Relaxed point defects in Li2SnMgSe4 (I-4)

Each is one defect in a periodic cell, named by the atoms that it adds and removes. Nearby atoms may have rearranged, and its site needn't be the most stable one. Unless it was free, the lattice is the bulk crystal's, which may come from another functional.

Mg in place of one Se atom (Li12Mg7Se23Sn6, charge -1, atomic moments summing to 0.3 μB), relaxed in r2SCAN+rVV10:
48
Lattice="2.9726 -8.9179 -5.7496 2.9726 8.9179 -5.7496 8.9179 -2.9726 5.7496" pbc="T T T"
Li 5.921 -3.171 -8.444
Li 5.824 3.14 -8.088
Se 7.333 -1.347 -7.403
Se 4.399 1.392 -7.155
Se 4.5 -4.732 -6.999
Li 9.051 -2.772 -6.053
Li 3.048 -2.988 -5.716
Sn 5.942 -0.056 -5.741
Li 3.006 2.982 -5.734
Li 8.884 3.02 -5.617
Mg 3.156 -6.29 -5.381
Sn 6.239 -6.291 -5.404
Se 7.666 -4.256 -4.599
Se 10.418 -1.432 -4.413
Se 4.545 -1.558 -4.253
Se 7.469 1.379 -4.312
Se 4.504 4.494 -4.287
Se 13.28 -4.713 -4.147
Mg 5.417 -8.489 -3.238
Li 8.781 -5.814 -2.98
Mg 11.782 -2.977 -2.964
Mg 6.147 -3.108 -2.925
Li 8.946 -0.125 -2.894
Li 3.083 -0.031 -2.851
Mg 6.016 2.947 -2.911
Se 6.769 -6.877 -1.917
Se 10.403 -4.56 -1.452
Se 4.628 1.4 -1.529
Se 10.4 1.444 -1.459
Se 7.602 4.428 -1.541
Se 10.604 -10.49 -1.355
Se 7.497 -1.553 -1.373
Se 1.522 -1.374 -1.354
Se 4.554 -4.372 -1.298
Sn 8.663 -8.613 -0.317
Sn 9 -3.05 0.007
Li 5.928 -0.094 0.024
Sn 8.869 2.863 0
Li 11.601 5.519 0.003
Sn 3.026 -2.862 0.081
Se 10.519 -1.576 1.417
Se 7.535 -4.476 1.514
Se 7.384 1.431 1.494
Se 10.577 -7.507 1.579
Se 4.289 -1.293 1.636
Li 6.051 -2.874 2.846
Mg 8.999 -0.089 2.807
Mg 9.051 -5.96 2.963

Mg in place of one Li atom (Li11Mg7Se24Sn6, charge +1), loosely relaxed in r2SCAN+rVV10:
48
Lattice="2.9726 -8.9179 -5.7496 2.9726 8.9179 -5.7496 8.9179 -2.9726 5.7496" pbc="T T T"
Li 5.928 -2.978 -8.626
Mg 8.942 -0.023 -8.596
Mg 5.941 2.969 -8.626
Se 4.477 -4.451 -7.194
Se 7.394 -1.496 -7.204
Se 4.466 1.469 -7.176
Sn 5.967 -5.9 -5.786
Li 2.986 -2.94 -5.777
Sn 11.879 -0.048 -5.78
Li 8.918 -2.983 -5.749
Sn 5.989 -0.018 -5.724
Li 8.953 2.946 -5.73
Sn 5.897 5.961 -5.711
Se 4.473 -7.427 -4.325
Se 7.433 -4.495 -4.28
Se 13.387 -4.495 -4.306
Se 4.45 -1.443 -4.301
Se 10.392 -1.446 -4.292
Se 7.439 1.468 -4.299
Se 4.44 4.472 -4.291
Li 8.939 -5.95 -2.88
Mg 11.87 -3.004 -2.908
Mg 5.964 -2.942 -2.89
Li 2.974 0.015 -2.877
Li 8.906 0.006 -2.865
Mg 5.949 2.975 -2.857
Mg 11.859 2.989 -2.851
Li 8.918 5.928 -2.878
Se 10.378 -10.415 -1.459
Se 7.481 -7.427 -1.452
Se 1.53 -1.485 -1.466
Se 10.365 1.48 -1.451
Se 10.37 -4.459 -1.449
Se 4.448 -4.449 -1.424
Se 7.461 -1.478 -1.442
Se 4.422 1.482 -1.441
Se 7.464 4.467 -1.446
Sn 8.919 -2.965 0
Li 5.95 0.004 0.003
Li 11.846 0.017 0.017
Sn 8.91 2.973 -0.002
Li 11.863 5.911 -0.033
Se 10.389 -7.444 1.422
Se 7.43 -4.427 1.441
Se 4.466 -1.525 1.449
Se 7.431 1.518 1.45
Se 10.408 -1.524 1.454
Mg 8.92 0.001 2.863

Sn in place of one Se atom (Li12Mg6Se23Sn7, charge -2), relaxed in r2SCAN+rVV10:
48
Lattice="2.9726 -8.9179 -5.7496 2.9726 8.9179 -5.7496 8.9179 -2.9726 5.7496" pbc="T T T"
Li 6.066 -2.984 -8.745
Mg 9.052 -0.2 -8.521
Li 5.291 3.024 -8.468
Se 4.601 -4.397 -7.321
Se 7.402 -1.584 -7.101
Se 4.323 1.342 -6.955
Li 3.082 -2.995 -5.814
Li 9.122 -2.891 -5.77
Sn 5.978 -5.996 -5.744
Li 14.63 -2.906 -5.618
Sn 5.973 -0.086 -5.647
Li 2.989 3.08 -5.58
Se 7.664 -4.442 -4.511
Se 4.635 4.632 -4.445
Se 7.463 1.446 -4.279
Se 13.31 -4.502 -4.232
Se 4.475 -1.546 -4.201
Se 10.494 -1.365 -4.225
Sn 4.381 -7.291 -3.888
Li 8.84 -5.99 -2.96
Mg 5.981 -3.293 -3.022
Mg 5.941 3.078 -2.963
Li 2.895 0.01 -2.861
Mg 11.826 -3.015 -2.806
Li 8.898 -0.021 -2.794
Se 4.55 -5.215 -2.131
Se 4.481 1.528 -1.597
Se 7.354 -1.63 -1.539
Se 7.564 4.486 -1.509
Se 7.461 -7.468 -1.438
Se 10.306 -4.538 -1.442
Se 10.407 1.526 -1.423
Se 10.426 -10.279 -1.349
Se 1.363 -1.192 -1.302
Sn 3.289 -2.878 -0.335
Li 5.881 -6.032 -0.149
Li 5.886 0.002 -0.092
Sn 8.837 -3.012 -0.027
Sn 8.892 2.968 0.019
Sn 8.986 -8.745 0.083
Se 7.307 -4.456 1.385
Se 10.31 -1.53 1.407
Se 7.406 1.462 1.396
Se 10.381 -7.184 1.53
Se 4.629 -1.458 1.503
Li 6.064 -2.861 2.899
Mg 8.95 0.056 2.903
Mg 8.881 -5.693 3.003

Sn in place of one Se atom (Li12Mg6Se23Sn7, charge -1, atomic moments summing to 0.5 μB), loosely relaxed in r2SCAN+rVV10:
48
Lattice="2.9726 -8.9179 -5.7496 2.9726 8.9179 -5.7496 8.9179 -2.9726 5.7496" pbc="T T T"
Li 6.14 -3.08 -8.937
Mg 9.013 0.023 -8.344
Se 4.62 -4.34 -7.361
Li 5.246 3.636 -7.317
Se 7.377 -1.554 -7.223
Se 4.399 1.297 -7.123
Li 9.058 -2.938 -5.905
Sn 5.964 -5.94 -5.795
Li 3.035 -3.086 -5.749
Sn 5.914 -0.159 -5.692
Li 8.899 2.855 -5.735
Sn 12.004 0.043 -5.568
Se 4.726 4.536 -4.757
Se 7.662 -4.446 -4.53
Se 13.282 -4.582 -4.3
Se 10.434 -1.488 -4.278
Se 7.412 1.342 -4.302
Se 4.448 -1.597 -4.205
Sn 4.136 -7.126 -3.919
Mg 5.922 3.052 -3.07
Mg 6.009 -3.292 -3.01
Li 8.883 -5.959 -2.95
Li 2.924 0.034 -2.922
Mg 11.805 -3.102 -2.845
Li 8.879 -0.092 -2.833
Se 4.694 -5.313 -2.093
Se 4.453 1.564 -1.631
Se 7.537 4.471 -1.621
Se 7.339 -1.631 -1.514
Se 10.377 1.494 -1.511
Se 10.325 -4.56 -1.378
Se 1.436 -1.25 -1.396
Se 10.505 -10.289 -1.321
Se 7.599 -7.393 -1.26
Sn 3.45 -2.681 -0.339
Li 5.874 0.055 -0.118
Sn 8.85 2.94 -0.088
Sn 8.842 -3.011 -0.015
Li 11.809 -0.014 0.047
Li 11.675 5.805 0.02
Se 7.304 -4.39 1.448
Se 10.313 -1.515 1.408
Se 7.388 1.472 1.36
Se 4.513 -1.234 1.586
Se 10.461 -7.422 1.707
Mg 8.902 -5.748 2.938
Li 6.015 -2.748 2.893
Mg 8.957 0.108 2.872

Sn in place of one Li atom (Li11Mg6Se24Sn7, charge +3), loosely relaxed in r2SCAN+rVV10:
48
Lattice="2.9726 -8.9179 -5.7496 2.9726 8.9179 -5.7496 8.9179 -2.9726 5.7496" pbc="T T T"
Li 5.899 -2.98 -8.616
Sn 5.941 2.973 -8.612
Mg 8.999 -0.049 -8.529
Se 4.435 -4.436 -7.193
Se 7.401 -1.509 -7.208
Se 4.462 1.481 -7.165
Sn 6.016 -5.805 -5.828
Li 3.059 -2.87 -5.798
Sn 11.855 -0.168 -5.847
Li 8.929 -3.005 -5.733
Sn 6.081 -0.045 -5.66
Li 9.035 2.867 -5.715
Sn 5.787 6.01 -5.626
Se 4.465 -7.416 -4.314
Se 13.4 -4.518 -4.32
Se 4.444 -1.385 -4.302
Se 10.378 -1.439 -4.274
Se 7.463 1.513 -4.287
Se 4.4 4.439 -4.264
Se 7.438 -4.495 -4.236
Mg 11.837 -3.064 -2.983
Li 9.002 -5.951 -2.889
Mg 5.974 -2.893 -2.939
Li 2.967 0.055 -2.877
Li 8.912 5.887 -2.914
Li 8.875 0.006 -2.843
Mg 5.944 2.974 -2.813
Mg 11.805 3.039 -2.801
Se 10.417 -10.465 -1.503
Se 7.557 -7.433 -1.453
Se 1.535 -1.463 -1.475
Se 10.345 1.478 -1.477
Se 10.396 -4.458 -1.437
Se 4.431 -4.449 -1.39
Se 7.429 -1.485 -1.434
Se 4.391 1.479 -1.41
Se 7.46 4.483 -1.441
Li 11.802 5.856 -0.057
Sn 8.924 -2.958 -0.022
Li 5.95 0.014 0.009
Li 11.766 0.093 0.033
Sn 8.894 2.962 -0.012
Se 10.407 -7.454 1.411
Se 7.44 -4.44 1.396
Se 4.447 -1.533 1.433
Se 10.429 -1.532 1.422
Se 7.427 1.509 1.437
Mg 8.931 -0.007 2.811

One interstitial Li atom (Li25Mg12Se48Sn12, charge +1), relaxed in r2SCAN+rVV10:
97
Lattice="-8.9179 -8.9179 -5.7496 8.9179 -8.9179 -5.7496 5.9453 -5.9453 11.4991" pbc="T T T"
Se 1.485 -16.289 -10.052
Li -0.01 -14.859 -8.629
Se -1.446 -16.331 -7.193
Se 1.447 -13.375 -7.216
Li 2.862 -14.887 -5.768
Sn -5.94 -11.891 -5.76
Sn -0.013 -11.897 -5.752
Sn 5.956 -11.74 -5.753
Se 4.527 -13.382 -4.359
Se 4.425 -19.355 -4.272
Se 1.482 -16.395 -4.286
Se -1.492 -13.365 -4.307
Se 1.507 -10.467 -4.302
Se -4.458 -10.432 -4.303
Se 7.463 -10.386 -4.257
Se -1.477 -7.429 -4.318
Se 4.443 -7.406 -4.295
Li -2.974 -5.949 -3.014
Li 2.956 -17.847 -2.868
Mg -0.015 -14.876 -2.87
Li -2.988 -11.925 -2.903
Li 2.987 -11.93 -2.889
Li 8.944 -11.886 -2.864
Mg -5.97 -8.92 -2.921
Mg 0.019 -8.941 -2.898
Li 2.973 -5.953 -2.872
Mg 5.933 -8.884 -2.845
Mg 5.942 -14.871 -2.727
Se -4.435 -13.386 -1.46
Se 1.524 -13.391 -1.469
Se -1.484 -10.472 -1.482
Se 4.429 -10.421 -1.466
Se 10.392 -10.391 -1.453
Se 1.523 -7.457 -1.466
Se 4.425 -4.471 -1.452
Se 1.517 -19.329 -1.448
Se 4.397 -16.387 -1.416
Se 7.491 -13.348 -1.425
Se -4.39 -7.473 -1.445
Se -1.551 -4.43 -1.447
Li -2.971 -5.952 -0.066
Li 5.941 -17.858 0.018
Sn 2.948 -14.874 0.024
Sn 8.932 -14.868 0.012
Li 0.025 -11.936 0.005
Li 5.936 -11.883 0.015
Sn -2.981 -9.083 -0.009
Sn 2.974 -8.94 -0.002
Sn 8.91 -8.923 0
Li 5.937 -5.951 -0.001
Li 0.113 -5.935 -0.015
Se 7.418 -16.312 1.445
Se -1.485 -13.424 1.45
Se 4.451 -13.41 1.449
Se 1.461 -10.374 1.445
Se 4.46 -7.474 1.439
Se -1.558 -7.441 1.391
Se 4.451 -19.36 1.458
Se 1.461 -16.332 1.465
Se 10.408 -13.402 1.455
Se 7.429 -10.375 1.452
Se 1.499 -4.419 1.462
Mg 2.964 -17.843 2.875
Mg 8.9 -17.831 2.859
Li -0.016 -14.874 2.888
Li 5.932 -14.865 2.87
Li 11.9 -14.851 2.855
Mg -2.967 -11.937 2.898
Mg 2.96 -11.889 2.863
Mg 8.913 -11.89 2.878
Li -0.014 -8.898 2.852
Li 5.938 -8.924 2.872
Mg 2.981 -5.96 2.865
Se 4.487 -16.356 4.29
Se 10.399 -16.299 4.276
Se 1.449 -13.377 4.29
Se 7.392 -13.388 4.285
Se 13.337 -13.403 4.312
Se -1.467 -10.39 4.278
Se 4.476 -10.405 4.291
Se 7.393 -7.451 4.3
Se 1.443 -7.435 4.276
Li 2.967 -14.871 5.73
Sn 0 -11.875 5.722
Sn 5.942 -11.894 5.729
Li 2.97 -8.906 5.725
Li 8.913 -8.929 5.749
Sn 5.943 -5.955 5.743
Li 2.953 -3.007 5.727
Li -2.954 -14.837 5.754
Li 8.886 -14.84 5.763
Sn 11.885 -11.899 5.756
Se 7.437 -10.458 7.198
Se 1.478 -10.409 7.176
Se 4.451 -7.411 7.199
Mg 5.972 -8.914 8.582
Se 7.436 -7.439 10.06

Sn in place of one Mg atom (Li24Mg11Se48Sn13, charge +2), loosely relaxed in r2SCAN+rVV10:
96
Lattice="-8.9179 -8.9179 -5.7496 8.9179 -8.9179 -5.7496 5.9453 -5.9453 11.4991" pbc="T T T"
Se 1.489 -16.316 -10.056
Li 0.003 -14.866 -8.658
Se 1.473 -19.293 -7.189
Se -1.489 -16.333 -7.229
Se 1.488 -13.394 -7.232
Li 3.058 -14.777 -5.776
Sn 5.975 -11.872 -5.767
Sn 0.108 -11.828 -5.82
Sn -5.951 -11.881 -5.74
Li -2.98 -8.898 -5.737
Se 4.45 -19.286 -4.305
Se 1.486 -16.375 -4.325
Se -1.474 -13.344 -4.326
Se 4.496 -13.332 -4.295
Se -4.44 -10.437 -4.294
Se 1.509 -10.411 -4.278
Se 7.444 -10.422 -4.298
Se -1.49 -7.384 -4.311
Se 4.444 -7.383 -4.306
Sn 0.004 -14.861 -2.88
Mg 5.997 -14.841 -2.885
Li 3.025 -11.867 -2.934
Li 8.919 -11.877 -2.872
Mg -5.926 -8.895 -2.897
Mg -0.005 -8.872 -2.877
Mg 5.912 -8.933 -2.916
Li -2.972 -5.943 -2.871
Li 2.974 -5.923 -2.882
Li 3.004 -17.881 -2.825
Li -2.987 -11.836 -2.829
Se 1.528 -19.343 -1.463
Se 4.457 -16.358 -1.483
Se -4.442 -13.352 -1.489
Se -1.52 -10.368 -1.463
Se 4.43 -10.418 -1.454
Se 1.527 -7.408 -1.458
Se -1.51 -4.461 -1.463
Se 1.521 -13.38 -1.434
Se 7.475 -13.354 -1.439
Se -4.44 -7.416 -1.437
Se 4.433 -4.472 -1.423
Sn 8.825 -8.975 -0.071
Sn 2.995 -20.825 -0.006
Li 0.079 -17.909 0.022
Li 5.981 -17.844 0.004
Sn 8.921 -14.863 0.001
Li 5.943 -11.901 -0.014
Li 11.881 -11.881 0.011
Li -0.076 -11.808 0.02
Sn -2.973 -8.893 0.013
Sn 2.957 -8.921 -0.022
Li 5.868 -6.026 -0.025
Li 0.003 -5.933 -0.006
Sn 3.036 -14.962 0.059
Sn -3.034 -14.759 0.058
Se 4.47 -19.346 1.436
Se 4.442 -13.4 1.437
Se 10.428 -13.416 1.441
Se 1.482 -10.388 1.426
Se -1.461 -7.462 1.447
Se 1.471 -16.339 1.475
Se 7.431 -16.313 1.459
Se -1.473 -13.371 1.465
Se 7.424 -10.389 1.476
Se 4.43 -7.469 1.456
Se 1.47 -4.408 1.452
Mg 8.96 -17.824 2.836
Li 5.904 -8.936 2.814
Mg 2.975 -17.883 2.885
Li 5.94 -14.867 2.872
Li 11.899 -14.867 2.87
Li 0.002 -14.848 2.898
Mg 2.962 -11.87 2.889
Mg 8.939 -11.93 2.877
Mg -2.979 -11.849 2.905
Li 0.017 -8.919 2.865
Mg 2.93 -5.949 2.864
Se 4.475 -16.366 4.319
Se -1.444 -16.34 4.295
Se 10.439 -16.341 4.294
Se 1.463 -13.374 4.296
Se 7.389 -13.388 4.288
Se 13.359 -13.384 4.283
Se -1.434 -10.382 4.294
Se 4.508 -10.385 4.283
Se 1.452 -7.439 4.303
Se 7.404 -7.42 4.316
Li -2.964 -14.858 5.745
Li 8.939 -14.841 5.728
Sn 0.007 -11.885 5.747
Sn 5.95 -11.886 5.742
Li 2.967 -8.923 5.726
Se 1.514 -10.441 7.189
Se 7.441 -10.411 7.177
Se 4.479 -7.409 7.169
Mg 5.963 -8.918 8.634

Li in place of one Mg atom (Li25Mg11Se48Sn12, charge -1), relaxed in r2SCAN+rVV10:
96
Lattice="-8.9179 -8.9179 -5.7496 8.9179 -8.9179 -5.7496 5.9453 -5.9453 11.4991" pbc="T T T"
Se 1.48 -16.321 -10.047
Li -0.003 -14.863 -8.61
Se -1.448 -16.355 -7.196
Se 1.446 -13.37 -7.197
Sn 5.938 -11.894 -5.752
Li 8.912 -8.923 -5.75
Sn 0.038 -17.807 -5.717
Li 2.926 -14.887 -5.727
Li -2.93 -14.843 -5.72
Sn -5.938 -11.893 -5.75
Sn -0.048 -11.922 -5.716
Li 2.965 -8.923 -5.744
Se 4.453 -19.294 -4.29
Se 1.472 -16.362 -4.264
Se -1.472 -13.367 -4.258
Se 4.45 -13.345 -4.295
Se -4.458 -10.429 -4.297
Se 1.482 -10.435 -4.316
Se 7.428 -10.44 -4.3
Se -1.485 -7.398 -4.294
Se 4.459 -7.406 -4.298
Li 2.963 -17.805 -2.89
Li 0.001 -14.866 -2.874
Mg 5.925 -14.877 -2.869
Li -2.969 -11.922 -2.892
Li 2.94 -11.899 -2.858
Li 8.922 -11.892 -2.877
Mg -5.956 -8.928 -2.861
Mg 0.007 -8.936 -2.88
Mg 5.96 -8.909 -2.86
Li -2.977 -5.943 -2.876
Li 2.974 -5.949 -2.873
Se 1.515 -19.316 -1.455
Se 1.496 -13.392 -1.489
Se 7.459 -13.379 -1.462
Se -1.525 -10.409 -1.452
Se 4.433 -10.408 -1.463
Se 10.365 -10.415 -1.454
Se -4.434 -7.424 -1.454
Se 1.513 -7.433 -1.452
Se -1.514 -4.464 -1.45
Se 4.436 -4.466 -1.452
Se 4.431 -16.352 -1.432
Se -4.437 -13.378 -1.431
Sn 2.97 -20.802 0
Li -0.026 -17.794 -0.024
Li 5.937 -17.831 0.003
Sn 8.917 -14.864 -0.007
Sn 2.939 -14.824 -0.033
Li 0.018 -11.936 -0.028
Li 5.942 -11.893 0.003
Sn -2.982 -8.921 -0.003
Sn 2.973 -8.925 -0.003
Li 0 -5.95 0.001
Se 1.494 -16.315 1.447
Se -1.495 -13.421 1.447
Se 7.429 -10.378 1.432
Se -1.491 -7.462 1.448
Se 1.49 -4.435 1.448
Se 4.461 -19.353 1.458
Se 7.432 -16.316 1.451
Se 4.467 -13.417 1.451
Se 10.399 -13.412 1.455
Se 1.479 -10.375 1.45
Se 4.461 -7.475 1.452
Mg 2.975 -17.812 2.875
Mg 8.901 -17.84 2.891
Li 0 -14.869 2.862
Li 5.944 -14.861 2.876
Li 11.892 -14.866 2.873
Mg -2.97 -11.908 2.858
Mg 2.98 -11.902 2.857
Mg 8.906 -11.874 2.865
Li -0.007 -8.921 2.87
Li 5.972 -8.916 2.895
Mg 2.991 -5.942 2.881
Se -1.457 -16.354 4.301
Se 4.499 -16.341 4.294
Se 10.43 -16.343 4.296
Se 1.456 -13.38 4.298
Se 7.407 -13.376 4.301
Se 13.343 -13.379 4.3
Se -1.468 -10.404 4.298
Se 4.478 -10.406 4.297
Se 1.456 -7.438 4.293
Se 7.42 -7.422 4.261
Li 2.981 -14.869 5.743
Sn -0.005 -11.894 5.747
Sn 5.943 -11.887 5.747
Sn 5.977 -5.989 5.711
Li 2.969 -2.974 5.747
Li 2.977 -8.913 5.758
Se 1.478 -10.431 7.199
Se 7.436 -10.438 7.202
Se 4.454 -7.393 7.206
Mg 5.937 -8.912 8.613
